Relaxed structures from a DFT study of the gas-phase oxidative addition Rh(EtCp)(CO) + H2 → RhH2(EtCp)(CO)

They can include metastable forms and fragments. Learned potentials proposed many of the starting structures.

A free molecule (8 C, 9 H, 1 O and 1 Rh atoms, singlet), relaxed in ωB97X-D3(BJ):
19
pbc="F F F"
Rh 0.835 0.873 -1.314
C -2.272 -0.507 0.33
H -2.36 0.037 -0.622
H -2.195 -1.58 0.098
H -3.203 -0.356 0.898
C -1.068 -0.021 1.132
H -1.006 -0.582 2.082
H -1.197 1.037 1.411
C 0.257 -0.17 0.432
C 0.636 -1.228 -0.479
H -0.017 -1.995 -0.89
C 1.993 -1.018 -0.794
H 2.577 -1.598 -1.51
C 2.523 0.045 0.039
H 3.555 0.394 0.038
C 1.475 0.549 0.816
H 1.53 1.343 1.56
C -0.585 2.031 -1.548
O -1.478 2.744 -1.681

A free molecule (8 C, 9 H, 1 O and 1 Rh atoms, triplet), relaxed in ωB97X-D3(BJ):
19
pbc="F F F"
Rh -1.392 0.929 0.218
C 1.955 0.607 -1.371
H 1.665 -0.189 -2.075
H 1.28 1.462 -1.538
H 2.98 0.919 -1.625
C 1.874 0.13 0.079
H 2.215 0.928 0.757
H 2.569 -0.716 0.229
C 0.499 -0.308 0.509
C -0.106 -0.046 1.781
H 0.359 0.502 2.601
C -1.382 -0.693 1.814
H -2.082 -0.691 2.65
C -1.577 -1.34 0.563
H -2.454 -1.917 0.27
C -0.421 -1.101 -0.243
H -0.264 -1.472 -1.255
C -2.522 1.426 -1.226
O -3.197 1.568 -2.139

A free molecule (8 C, 11 H, 1 O and 1 Rh atoms, singlet), relaxed in ωB97X-D3(BJ):
21
pbc="F F F"
Rh 0.954 -0.521 -1
C -2.527 0.639 0.062
H -3.399 1.308 -0.007
H -2.81 -0.204 0.713
H -2.317 0.235 -0.941
C -1.311 1.385 0.605
H -1.087 2.255 -0.032
H -1.54 1.79 1.607
C -0.066 0.547 0.719
C 1.28 1.021 0.532
H 1.56 2.047 0.294
C 2.184 -0.054 0.833
H 3.272 -0.002 0.804
C 1.41 -1.198 1.13
H 1.794 -2.185 1.386
C 0.018 -0.828 1.059
H -0.824 -1.489 1.262
C 0.667 -1.989 -2.091
O 0.49 -2.874 -2.791
H 2.043 -0.147 -2.033
H 0.21 0.264 -2.109
